Relaxed structures from a DFT study of Si on Ag's site at the 1/2⟨110⟩ edge dislocation in Ag (Fm-3m)

They can include metastable forms and reference structures, such as a clean host or a free molecule. Learned potentials proposed many of the starting structures, and made any amorphous part.

The defect in the dipole's cell (Ag743Si), relaxed in PBEsol with the first 502 atoms held:
744
Lattice="44.7243 0 0 0.0742 28.0606 2.4825 0 0 9.93" pbc="T T T"
Ag 17.828 1.309 0.727
Ag 14.84 1.382 0.706
Ag 21.371 8.113 0.733
Ag 26.768 0.944 0.816
Ag 29.738 0.881 0.825
Ag 32.713 0.858 0.827
Ag 35.686 0.871 0.828
Ag 38.652 0.923 0.821
Ag 41.619 1.02 0.801
Ag 23.794 1.052 0.793
Ag 20.813 1.187 0.76
Ag 2.205 8.219 0.763
Ag 18.615 8.267 0.823
Ag 4.942 8.344 0.886
Ag 15.89 8.344 0.969
Ag 7.666 8.354 1.034
Ag 10.408 8.318 1.119
Ag 13.159 8.323 1.093
Ag 7.291 3.689 1.427
Ag 10.323 3.689 1.405
Ag 13.361 3.683 1.412
Ag 16.388 3.652 1.448
Ag 22.384 3.413 1.539
Ag 1.283 3.509 1.516
Ag 19.396 3.549 1.497
Ag 4.277 3.631 1.471
Ag 28.517 10.221 1.529
Ag 31.339 10.193 1.513
Ag 34.165 10.188 1.512
Ag 36.99 10.206 1.524
Ag 39.812 10.262 1.542
Ag 28.304 3.215 1.581
Ag 31.247 3.175 1.585
Ag 34.188 3.17 1.587
Ag 37.128 3.201 1.586
Ag 25.353 3.294 1.567
Ag 40.073 3.27 1.574
Ag 43.03 3.377 1.551
Ag 25.702 10.288 1.553
Ag 22.903 10.407 1.585
Ag 42.62 10.367 1.566
Ag 20.121 10.562 1.635
Ag 39.712 17.345 1.584
Ag 25.831 17.373 1.585
Ag 17.342 10.686 1.708
Ag 23.053 17.515 1.652
Ag 20.268 17.665 1.696
Ag 17.464 17.769 1.726
Ag 14.562 10.723 1.789
Ag 8.808 5.973 2.09
Ag 11.844 5.965 2.076
Ag 14.892 5.957 2.115
Ag 32.773 19.72 2.148
Ag 17.975 5.896 2.209
Ag 5.738 5.956 2.161
Ag 30.025 19.703 2.204
Ag 35.52 19.691 2.205
Ag 41.464 5.625 2.344
Ag 23.972 5.651 2.331
Ag 44.409 5.737 2.311
Ag 21.005 5.773 2.288
Ag 2.676 5.865 2.253
Ag 32.761 12.556 2.338
Ag 27.299 19.698 2.344
Ag 38.246 19.675 2.345
Ag 29.819 5.511 2.363
Ag 32.726 5.492 2.366
Ag 35.631 5.503 2.367
Ag 38.542 5.545 2.361
Ag 26.904 5.562 2.354
Ag 27.154 12.611 2.386
Ag 29.958 12.569 2.353
Ag 35.565 12.558 2.35
Ag 38.371 12.588 2.378
Ag 24.356 12.707 2.422
Ag 41.173 12.672 2.41
Ag 21.567 12.853 2.458
Ag 18.78 12.996 2.5
Ag 24.57 19.807 2.48
Ag 40.269 26.726 2.541
Ag 25.29 26.754 2.535
Ag 22.306 26.885 2.501
Ag 19.326 27.015 2.471
Ag 16.354 27.112 2.452
Ag 15.985 13.076 2.55
Ag 21.801 19.961 2.551
Ag 18.983 20.08 2.573
Ag 31.277 26.631 2.572
Ag 34.289 26.625 2.573
Ag 37.287 26.649 2.564
Ag 28.276 26.666 2.561
Ag 19.32 1.252 3.226
Ag 13.339 1.399 3.183
Ag 16.335 1.353 3.197
Ag 31.307 7.837 3.17
Ag 34.17 7.833 3.171
Ag 25.595 7.933 3.179
Ag 28.447 7.867 3.174
Ag 37.033 7.854 3.174
Ag 39.893 7.911 3.177
Ag 22.768 8.042 3.195
Ag 42.737 8.008 3.181
Ag 0.821 8.142 3.21
Ag 28.582 14.949 3.192
Ag 31.373 14.935 3.154
Ag 34.161 14.929 3.153
Ag 36.953 14.933 3.188
Ag 25.787 15.014 3.243
Ag 39.749 14.986 3.238
Ag 28.253 0.907 3.305
Ag 31.225 0.865 3.309
Ag 34.2 0.86 3.31
Ag 37.169 0.891 3.308
Ag 25.282 0.993 3.289
Ag 40.134 0.966 3.295
Ag 22.304 1.118 3.26
Ag 43.105 1.082 3.269
Ag 19.987 8.192 3.252
Ag 3.578 8.291 3.299
Ag 22.998 15.146 3.287
Ag 20.211 15.298 3.324
Ag 17.251 8.322 3.375
Ag 6.304 8.363 3.445
Ag 17.415 15.407 3.36
Ag 20.63 22.358 3.43
Ag 17.692 22.455 3.404
Ag 14.527 8.338 3.522
Ag 23.609 22.231 3.481
Ag 9.034 8.334 3.572
Ag 11.785 8.315 3.603
Ag 26.657 22.117 3.568
Ag 38.895 22.092 3.571
Ag 29.737 22.073 3.653
Ag 32.779 22.068 3.678
Ag 35.819 22.06 3.653
Ag 5.781 3.67 3.93
Ag 8.806 3.692 3.894
Ag 11.843 3.686 3.887
Ag 14.876 3.675 3.91
Ag 32.771 17.316 3.92
Ag 35.542 17.3 3.949
Ag 23.871 3.349 4.037
Ag 41.549 3.32 4.047
Ag 44.516 3.442 4.017
Ag 20.892 3.481 4.002
Ag 2.778 3.575 3.977
Ag 17.894 3.609 3.955
Ag 27.108 10.249 4.022
Ag 29.928 10.204 4.002
Ag 32.752 10.188 3.993
Ag 35.578 10.193 3.999
Ag 38.402 10.228 4.015
Ag 24.3 10.341 4.05
Ag 41.218 10.309 4.035
Ag 27.222 17.332 4.026
Ag 30.001 17.311 3.951
Ag 38.321 17.31 4.025
Ag 26.83 3.249 4.058
Ag 29.776 3.19 4.066
Ag 32.718 3.168 4.068
Ag 35.658 3.181 4.069
Ag 38.599 3.23 4.064
Ag 44.016 10.436 4.065
Ag 21.511 10.482 4.09
Ag 24.442 17.438 4.104
Ag 18.733 10.634 4.151
Ag 15.952 10.715 4.233
Ag 21.663 17.594 4.159
Ag 18.868 17.723 4.195
Ag 22.225 24.591 4.223
Ag 19.252 24.716 4.192
Ag 13.175 10.72 4.3
Ag 31.262 24.349 4.346
Ag 34.299 24.343 4.347
Ag 28.23 24.369 4.316
Ag 37.328 24.352 4.319
Ag 25.218 24.456 4.268
Ag 16.433 5.937 4.64
Ag 7.278 5.972 4.6
Ag 10.327 5.968 4.559
Ag 13.363 5.963 4.571
Ag 31.397 19.716 4.645
Ag 34.149 19.71 4.645
Ag 19.499 5.839 4.736
Ag 4.199 5.92 4.693
Ag 28.363 5.532 4.842
Ag 31.273 5.498 4.847
Ag 34.178 5.494 4.849
Ag 37.086 5.52 4.848
Ag 25.441 5.602 4.827
Ag 40.001 5.581 4.837
Ag 22.495 5.708 4.795
Ag 42.932 5.678 4.812
Ag 1.173 5.801 4.769
Ag 31.359 12.56 4.825
Ag 34.163 12.555 4.823
Ag 36.968 12.568 4.845
Ag 28.661 19.69 4.751
Ag 36.885 19.673 4.752
Ag 28.556 12.584 4.85
Ag 39.773 12.623 4.877
Ag 25.754 12.651 4.886
Ag 22.96 12.776 4.922
Ag 25.937 19.738 4.901
Ag 17.839 27.069 4.942
Ag 20.174 12.93 4.96
Ag 17.383 13.045 5.007
Ag 23.192 19.886 5.006
Ag 20.397 20.026 5.048
Ag 26.782 26.703 5.033
Ag 38.779 26.68 5.037
Ag 23.798 26.817 5.001
Ag 20.815 26.952 4.968
Ag 29.774 26.643 5.051
Ag 32.783 26.625 5.056
Ag 35.791 26.632 5.053
Ag 32.767 14.932 5.63
Ag 35.556 14.927 5.65
Ag 20.813 1.187 5.725
Ag 17.828 1.309 5.692
Ag 14.84 1.382 5.671
Ag 29.877 7.848 5.654
Ag 32.739 7.832 5.652
Ag 35.602 7.84 5.655
Ag 27.019 7.895 5.659
Ag 38.464 7.878 5.658
Ag 24.177 7.982 5.667
Ag 41.318 7.954 5.66
Ag 21.371 8.113 5.698
Ag 44.147 8.07 5.673
Ag 2.206 8.219 5.728
Ag 29.979 14.938 5.652
Ag 38.352 14.95 5.695
Ag 27.184 14.973 5.7
Ag 24.391 15.073 5.749
Ag 26.768 0.944 5.781
Ag 29.738 0.881 5.79
Ag 32.713 0.858 5.792
Ag 35.686 0.87 5.793
Ag 38.651 0.923 5.786
Ag 41.619 1.02 5.766
Ag 23.794 1.052 5.758
Ag 18.615 8.267 5.788
Ag 21.605 15.224 5.789
Ag 18.814 15.36 5.824
Ag 4.942 8.344 5.851
Ag 15.89 8.344 5.934
Ag 22.113 22.297 5.934
Ag 19.157 22.411 5.897
Ag 7.666 8.354 5.999
Ag 25.123 22.168 6.002
Ag 10.408 8.318 6.084
Ag 13.159 8.323 6.058
Ag 28.201 22.086 6.099
Ag 37.353 22.067 6.1
Ag 31.261 22.07 6.155
Ag 34.295 22.064 6.155
Ag 4.277 3.631 6.436
Ag 7.291 3.689 6.392
Ag 10.324 3.689 6.37
Ag 13.361 3.683 6.378
Ag 16.388 3.652 6.413
Ag 31.386 17.315 6.411
Ag 34.156 17.31 6.41
Ag 28.304 3.215 6.546
Ag 25.353 3.294 6.532
Ag 40.073 3.27 6.54
Ag 22.384 3.413 6.504
Ag 43.03 3.377 6.516
Ag 1.283 3.509 6.481
Ag 19.396 3.549 6.462
Ag 28.517 10.221 6.494
Ag 31.34 10.193 6.478
Ag 34.165 10.188 6.477
Ag 36.99 10.206 6.489
Ag 25.702 10.289 6.518
Ag 39.812 10.262 6.507
Ag 42.62 10.367 6.531
Ag 28.612 17.314 6.467
Ag 36.931 17.296 6.466
Ag 39.712 17.345 6.549
Ag 25.831 17.373 6.55
Ag 31.247 3.175 6.55
Ag 34.188 3.17 6.552
Ag 37.128 3.201 6.55
Ag 22.903 10.407 6.55
Ag 20.121 10.562 6.6
Ag 23.053 17.515 6.617
Ag 17.343 10.687 6.673
Ag 20.268 17.665 6.661
Ag 17.464 17.769 6.691
Ag 23.719 24.522 6.727
Ag 20.736 24.657 6.689
Ag 17.773 24.765 6.664
Ag 14.563 10.723 6.754
Ag 32.781 24.347 6.833
Ag 35.816 24.342 6.819
Ag 26.722 24.403 6.775
Ag 29.744 24.354 6.817
Ag 38.835 24.379 6.779
Ag 11.843 5.965 7.041
Ag 5.738 5.956 7.126
Ag 8.807 5.973 7.055
Ag 14.893 5.957 7.08
Ag 32.773 19.72 7.113
Ag 2.676 5.865 7.218
Ag 17.974 5.896 7.174
Ag 30.026 19.703 7.169
Ag 35.52 19.691 7.17
Ag 29.819 5.511 7.328
Ag 32.726 5.492 7.331
Ag 35.631 5.503 7.332
Ag 38.542 5.546 7.326
Ag 26.904 5.562 7.319
Ag 41.464 5.625 7.309
Ag 23.972 5.651 7.296
Ag 44.409 5.737 7.276
Ag 21.005 5.773 7.252
Ag 29.958 12.569 7.318
Ag 32.761 12.556 7.303
Ag 35.565 12.558 7.314
Ag 38.371 12.589 7.343
Ag 27.299 19.698 7.309
Ag 38.246 19.675 7.31
Ag 27.154 12.611 7.351
Ag 24.356 12.707 7.386
Ag 41.173 12.673 7.375
Ag 21.567 12.853 7.423
Ag 24.57 19.807 7.445
Ag 19.326 27.015 7.436
Ag 16.354 27.112 7.416
Ag 18.78 12.996 7.465
Ag 15.985 13.076 7.515
Ag 21.801 19.961 7.516
Ag 18.983 20.08 7.538
Ag 31.277 26.631 7.537
Ag 34.289 26.625 7.538
Ag 37.287 26.649 7.529
Ag 28.276 26.666 7.526
Ag 40.269 26.726 7.506
Ag 25.29 26.754 7.5
Ag 22.306 26.885 7.466
Ag 13.339 1.398 8.148
Ag 31.307 7.837 8.135
Ag 34.17 7.833 8.136
Ag 25.595 7.933 8.144
Ag 28.447 7.867 8.139
Ag 37.033 7.854 8.139
Ag 39.893 7.911 8.141
Ag 42.737 8.008 8.146
Ag 31.374 14.934 8.119
Ag 34.161 14.929 8.118
Ag 22.304 1.118 8.225
Ag 43.105 1.082 8.234
Ag 19.32 1.252 8.191
Ag 16.335 1.353 8.162
Ag 22.768 8.043 8.16
Ag 0.821 8.142 8.175
Ag 19.987 8.192 8.217
Ag 28.582 14.949 8.157
Ag 36.954 14.932 8.153
Ag 25.787 15.014 8.208
Ag 39.749 14.986 8.203
Ag 28.253 0.907 8.27
Ag 31.225 0.865 8.274
Ag 34.2 0.86 8.275
Ag 37.169 0.891 8.273
Ag 25.282 0.993 8.254
Ag 40.134 0.966 8.26
Ag 3.578 8.291 8.264
Ag 17.251 8.322 8.34
Ag 22.998 15.146 8.252
Ag 20.211 15.298 8.289
Ag 17.414 15.407 8.325
Ag 6.304 8.363 8.41
Ag 23.609 22.231 8.445
Ag 20.63 22.358 8.395
Ag 17.692 22.455 8.369
Ag 9.034 8.333 8.537
Ag 14.527 8.338 8.487
Ag 26.657 22.117 8.533
Ag 38.895 22.092 8.536
Ag 11.785 8.315 8.568
Ag 29.736 22.073 8.618
Ag 32.778 22.068 8.644
Ag 35.819 22.06 8.618
Ag 2.778 3.575 8.942
Ag 17.894 3.609 8.92
Ag 5.782 3.67 8.895
Ag 8.805 3.692 8.86
Ag 11.843 3.686 8.852
Ag 14.877 3.675 8.874
Ag 30 17.311 8.915
Ag 32.771 17.316 8.884
Ag 35.542 17.3 8.913
Ag 26.83 3.249 9.023
Ag 29.776 3.19 9.031
Ag 32.718 3.168 9.033
Ag 35.658 3.181 9.034
Ag 38.599 3.23 9.029
Ag 23.871 3.349 9.002
Ag 41.55 3.319 9.012
Ag 44.516 3.442 8.982
Ag 20.893 3.481 8.967
Ag 27.108 10.249 8.987
Ag 29.928 10.204 8.967
Ag 32.752 10.188 8.958
Ag 35.578 10.193 8.964
Ag 38.402 10.228 8.98
Ag 24.3 10.341 9.015
Ag 41.218 10.309 9
Ag 44.016 10.436 9.03
Ag 27.222 17.332 8.99
Ag 38.321 17.309 8.989
Ag 21.51 10.483 9.055
Ag 18.732 10.634 9.116
Ag 24.442 17.438 9.068
Ag 21.663 17.594 9.123
Ag 15.952 10.715 9.198
Ag 18.868 17.723 9.159
Ag 25.218 24.456 9.233
Ag 22.225 24.591 9.188
Ag 19.252 24.716 9.157
Ag 13.175 10.721 9.265
Ag 31.262 24.349 9.311
Ag 34.3 24.343 9.312
Ag 28.231 24.369 9.281
Ag 37.328 24.352 9.284
Ag 10.328 5.968 9.524
Ag 13.363 5.963 9.535
Ag 16.434 5.937 9.606
Ag 7.278 5.973 9.566
Ag 31.397 19.716 9.609
Ag 34.149 19.71 9.609
Ag 1.173 5.801 9.734
Ag 19.5 5.839 9.701
Ag 4.199 5.92 9.658
Ag 28.661 19.69 9.715
Ag 36.885 19.673 9.716
Ag 28.363 5.532 9.807
Ag 31.273 5.498 9.812
Ag 34.178 5.494 9.814
Ag 37.086 5.52 9.813
Ag 25.441 5.602 9.792
Ag 40.001 5.581 9.802
Ag 22.495 5.708 9.76
Ag 42.932 5.678 9.777
Ag 28.556 12.584 9.816
Ag 31.36 12.56 9.79
Ag 34.163 12.555 9.788
Ag 36.968 12.568 9.81
Ag 39.773 12.623 9.842
Ag 25.754 12.651 9.851
Ag 22.961 12.776 9.887
Ag 20.174 12.93 9.925
Ag 25.937 19.739 9.865
Ag 20.815 26.952 9.932
Ag 17.839 27.069 9.906
Ag 17.383 13.045 9.972
Ag 23.192 19.886 9.97
Ag 20.397 20.026 10.012
Ag 29.774 26.643 10.015
Ag 32.783 26.625 10.02
Ag 35.791 26.632 10.017
Ag 26.782 26.703 9.997
Ag 38.779 26.68 10.001
Ag 23.798 26.817 9.965
Ag 29.877 7.848 10.619
Ag 32.739 7.832 10.617
Ag 35.602 7.84 10.62
Ag 27.019 7.895 10.624
Ag 38.464 7.878 10.623
Ag 24.177 7.982 10.632
Ag 41.318 7.954 10.625
Ag 44.147 8.07 10.638
Ag 29.979 14.938 10.616
Ag 32.767 14.932 10.595
Ag 35.557 14.928 10.613
Ag 38.352 14.95 10.66
Ag 27.184 14.973 10.664
Ag 24.391 15.073 10.713
Ag 21.605 15.224 10.753
Ag 18.814 15.36 10.788
Ag 22.113 22.297 10.898
Ag 19.158 22.411 10.861
Ag 25.123 22.168 10.966
Ag 28.2 22.085 11.064
Ag 31.261 22.07 11.119
Ag 34.295 22.064 11.119
Ag 37.354 22.067 11.065
Ag 28.612 17.314 11.432
Ag 31.387 17.315 11.375
Ag 34.156 17.31 11.374
Ag 36.93 17.296 11.43
Ag 17.773 24.765 11.628
Ag 26.722 24.403 11.739
Ag 38.835 24.379 11.743
Ag 23.719 24.522 11.691
Ag 20.736 24.657 11.653
Ag 32.781 24.346 11.797
Ag 35.816 24.342 11.783
Ag 29.744 24.354 11.781
Ag 2.853 1.277 0.74
Ag 5.831 1.369 0.715
Ag 8.822 1.405 0.701
Ag 11.831 1.405 0.698
Ag 44.596 1.147 0.771
Ag 0.685 10.513 1.604
Ag 3.463 10.659 1.666
Ag 6.243 10.733 1.748
Ag 42.49 17.479 1.65
Ag 0.549 17.631 1.695
Ag 3.344 17.738 1.728
Ag 6.171 17.844 1.724
Ag 14.646 17.824 1.748
Ag 9.019 10.73 1.816
Ag 11.789 10.718 1.832
Ag 9.006 17.833 1.764
Ag 11.823 17.844 1.761
Ag 43.965 12.809 2.442
Ag 7.435 27.149 2.446
Ag 10.402 27.17 2.444
Ag 13.381 27.161 2.445
Ag 2.028 12.959 2.48
Ag 4.819 13.07 2.524
Ag 40.98 19.775 2.48
Ag 43.251 26.848 2.509
Ag 1.508 26.977 2.478
Ag 4.475 27.086 2.457
Ag 7.612 13.109 2.573
Ag 10.403 13.104 2.604
Ag 13.192 13.098 2.594
Ag 43.752 19.926 2.553
Ag 1.851 20.051 2.573
Ag 4.706 20.141 2.554
Ag 7.535 20.186 2.562
Ag 10.403 20.201 2.586
Ag 13.269 20.192 2.584
Ag 16.133 20.155 2.579
Ag 1.361 1.215 3.239
Ag 4.342 1.329 3.209
Ag 7.324 1.393 3.189
Ag 10.326 1.409 3.181
Ag 42.54 15.107 3.28
Ag 0.602 15.26 3.316
Ag 3.395 15.383 3.351
Ag 6.198 15.467 3.374
Ag 9.003 15.475 3.41
Ag 11.807 15.477 3.414
Ag 14.611 15.46 3.394
Ag 0.198 22.324 3.434
Ag 3.142 22.426 3.403
Ag 6.052 22.51 3.406
Ag 8.952 22.531 3.386
Ag 11.865 22.539 3.389
Ag 14.773 22.513 3.393
Ag 41.944 22.197 3.485
Ag 2.074 10.59 4.115
Ag 41.102 17.405 4.103
Ag 4.853 10.71 4.188
Ag 43.881 17.557 4.158
Ag 1.949 17.695 4.197
Ag 4.761 17.793 4.207
Ag 7.582 17.838 4.225
Ag 10.408 17.847 4.248
Ag 13.233 17.837 4.238
Ag 16.056 17.801 4.22
Ag 43.33 24.555 4.231
Ag 1.58 24.682 4.196
Ag 4.53 24.784 4.181
Ag 7.473 24.843 4.173
Ag 16.298 24.804 4.175
Ag 10.408 24.863 4.167
Ag 13.352 24.853 4.17
Ag 7.632 10.739 4.269
Ag 10.405 10.721 4.314
Ag 40.338 24.426 4.273
Ag 42.57 12.736 4.908
Ag 0.634 12.886 4.943
Ag 39.611 19.711 4.901
Ag 2.99 27.04 4.95
Ag 5.955 27.124 4.935
Ag 14.869 27.142 4.929
Ag 8.92 27.17 4.928
Ag 11.893 27.172 4.927
Ag 3.422 13.021 4.984
Ag 6.216 13.097 5.031
Ag 42.358 19.851 5.008
Ag 0.431 19.993 5.05
Ag 41.76 26.784 5.007
Ag 44.741 26.915 4.976
Ag 9.009 13.106 5.077
Ag 11.797 13.101 5.087
Ag 14.588 13.091 5.057
Ag 3.273 20.101 5.058
Ag 17.56 20.122 5.059
Ag 6.118 20.168 5.063
Ag 8.969 20.198 5.068
Ag 11.838 20.2 5.068
Ag 14.703 20.178 5.064
Ag 44.595 1.148 5.737
Ag 2.853 1.278 5.705
Ag 5.831 1.371 5.679
Ag 8.822 1.407 5.666
Ag 11.833 1.406 5.664
Ag 41.146 15.039 5.743
Ag 43.933 15.183 5.782
Ag 1.998 15.33 5.816
Ag 4.795 15.429 5.844
Ag 16.013 15.439 5.86
Ag 7.601 15.472 5.876
Ag 10.404 15.48 5.898
Ag 13.209 15.47 5.889
Ag 43.44 22.261 5.94
Ag 1.67 22.38 5.896
Ag 4.596 22.467 5.889
Ag 7.506 22.519 5.881
Ag 10.412 22.54 5.866
Ag 13.318 22.53 5.874
Ag 16.231 22.488 5.879
Ag 40.429 22.137 6.006
Ag 0.685 10.513 6.57
Ag 3.463 10.66 6.632
Ag 42.491 17.479 6.616
Ag 6.243 10.735 6.712
Ag 0.551 17.631 6.661
Ag 3.358 17.752 6.689
Ag 6.171 17.808 6.696
Ag 8.99 17.848 6.725
Ag 11.821 17.844 6.726
Ag 14.645 17.823 6.713
Ag 41.835 24.488 6.733
Ag 0.094 24.622 6.695
Ag 3.055 24.74 6.668
Ag 6.002 24.81 6.661
Ag 14.824 24.833 6.654
Ag 8.942 24.861 6.65
Ag 11.881 24.863 6.652
Ag 9.019 10.731 6.781
Ag 11.79 10.719 6.797
Ag 43.966 12.809 7.408
Ag 2.028 12.963 7.446
Ag 40.98 19.774 7.446
Ag 1.505 26.981 7.445
Ag 4.474 27.086 7.424
Ag 7.435 27.151 7.414
Ag 10.406 27.176 7.411
Ag 13.383 27.162 7.411
Ag 4.819 13.072 7.491
Ag 7.613 13.11 7.541
Ag 43.752 19.925 7.518
Ag 1.85 20.053 7.539
Ag 13.269 20.192 7.549
Ag 16.132 20.154 7.545
Ag 43.25 26.848 7.474
Ag 10.402 13.107 7.569
Ag 13.192 13.099 7.559
Ag 4.703 20.14 7.564
Ag 7.532 20.187 7.573
Ag 10.402 20.202 7.551
Ag 10.325 1.408 8.147
Ag 1.362 1.214 8.204
Ag 4.341 1.331 8.174
Ag 7.324 1.394 8.154
Ag 42.541 15.107 8.245
Ag 0.604 15.262 8.281
Ag 3.4 15.396 8.315
Ag 6.198 15.465 8.349
Ag 8.971 22.544 8.348
Ag 8.999 15.487 8.375
Ag 11.806 15.478 8.379
Ag 14.61 15.459 8.359
Ag 0.196 22.324 8.401
Ag 3.122 22.438 8.366
Ag 6.05 22.479 8.373
Ag 11.865 22.539 8.355
Ag 14.774 22.513 8.359
Ag 41.942 22.197 8.451
Ag 2.075 10.592 9.079
Ag 41.103 17.405 9.067
Ag 43.885 17.558 9.124
Ag 4.533 24.777 9.143
Ag 7.468 24.835 9.136
Ag 16.297 24.804 9.14
Ag 10.412 24.867 9.136
Ag 13.352 24.852 9.136
Ag 4.853 10.709 9.152
Ag 7.633 10.738 9.234
Ag 1.957 17.7 9.158
Ag 4.774 17.815 9.189
Ag 10.402 17.85 9.208
Ag 13.23 17.838 9.204
Ag 16.054 17.802 9.185
Ag 7.573 17.855 9.205
Ag 40.338 24.426 9.238
Ag 43.329 24.555 9.196
Ag 1.575 24.687 9.166
Ag 10.404 10.723 9.278
Ag 42.571 12.736 9.873
Ag 0.634 12.886 9.907
Ag 3.423 13.024 9.949
Ag 39.613 19.711 9.866
Ag 44.739 26.916 9.943
Ag 2.993 27.038 9.914
Ag 5.954 27.128 9.897
Ag 14.869 27.142 9.894
Ag 8.917 27.166 9.893
Ag 11.895 27.173 9.894
Ag 6.216 13.095 9.999
Ag 9.008 13.11 10.041
Ag 14.588 13.092 10.022
Ag 42.363 19.851 9.973
Ag 0.443 19.993 10.015
Ag 3.297 20.101 10.025
Ag 17.559 20.122 10.024
Si 6.12 20.17 10.027
Ag 8.948 20.195 10.032
Ag 11.828 20.2 10.033
Ag 14.699 20.177 10.029
Ag 41.76 26.784 9.973
Ag 11.798 13.102 10.051
Ag 41.146 15.039 10.707
Ag 43.933 15.184 10.745
Ag 1.997 15.327 10.779
Ag 4.798 15.436 10.811
Ag 16.013 15.44 10.825
Ag 7.599 15.48 10.842
Ag 4.609 22.453 10.837
Ag 7.484 22.488 10.825
Ag 10.403 22.536 10.837
Ag 13.315 22.529 10.838
Ag 16.23 22.488 10.845
Ag 10.406 15.477 10.861
Ag 13.209 15.471 10.854
Ag 43.443 22.262 10.903
Ag 1.678 22.378 10.866
Ag 40.43 22.137 10.971
Ag 3.064 24.73 11.632
Ag 6.003 24.811 11.617
Ag 8.931 24.844 11.612
Ag 14.823 24.833 11.619
Ag 11.879 24.86 11.617
Ag 41.837 24.488 11.698
Ag 0.096 24.62 11.661
